Relaxed surfaces of GaScOC (R3m)

Miller indices refer to the conventional cell with roughly a = 3.2 Å, c = 15.8 Å. A slab's termination, or an adsorbate's site, needn't be the most stable one. Unless it was free, the lattice is the bulk crystal's, which may come from another functional.

A (11-20) slab (7 C, 7 Ga, 7 O and 7 Sc atoms), relaxed in r2SCAN+rVV10:
28
Lattice="5.5215 0 0 1.8405 5.2956 0 0 0 24.4636" pbc="T T F"
Sc 3.89 3.105 7.381
C 5.411 4.501 7.373
Ga 5.248 0.017 7.647
O 5.416 1.825 7.597
Ga 2.757 0.017 9.011
O 2.812 1.904 9.025
Sc 6.488 2.924 8.965
C 2.771 4.501 8.965
O 5.574 1.851 10.639
Sc 3.732 3.008 10.611
C 5.523 4.471 10.613
Ga 1.84 5.254 10.634
O 2.825 1.861 12.232
Sc 6.479 3.005 12.232
C 2.778 4.471 12.232
Ga 4.622 5.264 12.232
O 5.574 1.851 13.824
Ga 1.84 5.254 13.829
Sc 3.732 3.008 13.852
C 5.523 4.471 13.85
O 2.812 1.904 15.439
Ga 2.757 0.017 15.453
Sc 6.488 2.924 15.499
C 2.771 4.501 15.498
Ga 5.248 0.017 16.816
O 5.416 1.825 16.866
Sc 3.89 3.105 17.082
C 5.411 4.501 17.091

A (11-20) slab (11 C, 11 Ga, 11 O and 11 Sc atoms), relaxed in r2SCAN+rVV10 with the first 12 atoms held:
44
Lattice="5.5215 0 0 1.8405 5.2956 0 0 0 30.8393" pbc="T T F"
O 5.522 1.873 13.826
Sc 3.681 3.029 13.826
C 5.522 4.47 13.826
Ga 1.841 5.281 13.826
O 2.761 1.873 15.42
Sc 6.442 3.029 15.42
C 2.761 4.47 15.42
Ga 4.601 5.281 15.42
O 5.522 1.873 17.014
Sc 3.681 3.029 17.014
C 5.522 4.47 17.014
Ga 1.841 5.281 17.014
Sc 3.863 3.108 7.36
C 5.385 4.504 7.355
Ga 5.223 0.02 7.622
O 5.39 1.827 7.57
Sc 6.46 2.931 8.941
C 2.745 4.508 8.94
Ga 2.73 0.025 8.989
O 2.784 1.911 8.999
O 5.541 1.863 10.612
Sc 3.701 3.024 10.588
C 5.499 4.484 10.595
Ga 7.338 5.266 10.61
O 2.782 1.872 12.211
Sc 6.447 3.023 12.202
C 2.754 4.486 12.204
Ga 4.601 5.276 12.215
O 2.782 1.872 18.628
Sc 6.447 3.023 18.637
C 2.754 4.486 18.635
Ga 4.601 5.276 18.624
O 5.541 1.863 20.227
C 5.499 4.484 20.245
Ga 7.338 5.266 20.229
Sc 3.701 3.024 20.251
O 2.784 1.911 21.84
Ga 2.73 0.025 21.85
Sc 6.46 2.931 21.898
C 2.745 4.508 21.899
Ga 5.223 0.02 23.218
O 5.39 1.827 23.269
Sc 3.863 3.108 23.479
C 5.385 4.504 23.484
